Relaxed surfaces of ThMnNi4 (Cmmm)

Miller indices refer to the conventional cell with roughly a = 5.0 Å, b = 8.5 Å, c = 4.0 Å. A slab's termination, or an adsorbate's site, needn't be the most stable one. Unless it was free, the lattice is the bulk crystal's, which may come from another functional.

A (110) slab (2 Mn, 8 Ni and 2 Th atoms, net moment 9.1 μB), relaxed in RPBE with the first 6 atoms held:
12
Lattice="4.1024 0 0 0 5.01 0 0 0 22.9654" pbc="T T F"
Ni 0 4.924 6.834
Mn 2.051 1.396 7.113
Ni 2.051 3.919 7.519
Ni 0 2.557 7.964
Th 0 0 9.502
Ni 2.051 2.505 9.502
Ni 0 2.458 10.997
Mn 2.051 3.668 11.709
Ni 2.051 1.201 11.766
Ni 0 4.884 12.468
Th 0 2.311 13.756
Ni 2.051 4.787 13.833

A (110) slab with N added as an adsorbate (4 Mn, 1 N, 16 Ni and 4 Th atoms, net moment 18.6 μB), relaxed in RPBE with the first 12 atoms held:
25
Lattice="4.1024 5.01 0 -4.1024 5.01 0 0 0 22.9654" pbc="T T F"
Ni 0 4.924 6.834
Ni 0 9.934 6.834
Mn -2.051 6.406 7.113
Mn 2.051 6.406 7.113
Ni -2.051 3.919 7.519
Ni 2.051 3.919 7.519
Ni 0 2.557 7.964
Ni 0 7.567 7.964
Th 0 0 9.502
Ni -2.051 2.505 9.502
Ni 2.051 2.505 9.502
Th 0 5.01 9.502
Ni 0.006 2.433 11.034
Ni -0.006 7.443 11.035
Mn -2.051 3.691 11.658
Mn 2.051 3.659 11.715
Ni 2.051 6.207 11.74
Ni -2.051 6.201 11.765
Ni 0.007 4.963 12.415
Ni -0.007 9.973 12.415
Ni 2.051 4.722 13.795
Ni -2.051 4.775 13.824
Th -0.111 2.389 13.954
Th 0.111 7.399 13.954
N -2.051 3.092 14.751

A (110) slab with N added as an adsorbate (4 Mn, 1 N, 16 Ni and 4 Th atoms, net moment 18.7 μB), relaxed in RPBE with the first 12 atoms held:
25
Lattice="4.1024 5.01 0 -4.1024 5.01 0 0 0 22.9654" pbc="T T F"
Ni 0 4.924 6.834
Ni 0 9.934 6.834
Mn -2.051 6.406 7.113
Mn 2.051 6.406 7.113
Ni -2.051 3.919 7.519
Ni 2.051 3.919 7.519
Ni 0 2.557 7.964
Ni 0 7.567 7.964
Th 0 0 9.502
Ni -2.051 2.505 9.502
Ni 2.051 2.505 9.502
Th 0 5.01 9.502
Ni 0.002 2.444 11.024
Ni -0.002 7.454 11.025
Ni 2.051 6.162 11.645
Mn -2.051 3.662 11.711
Ni -2.052 6.194 11.689
Mn 2.051 3.65 11.778
Ni -0.006 4.901 12.397
Ni 0.005 9.91 12.397
Ni -2.051 5.003 13.775
Ni 2.051 4.956 13.84
Th -0.114 2.34 13.949
Th 0.115 7.35 13.95
N 2.052 6.67 14.747
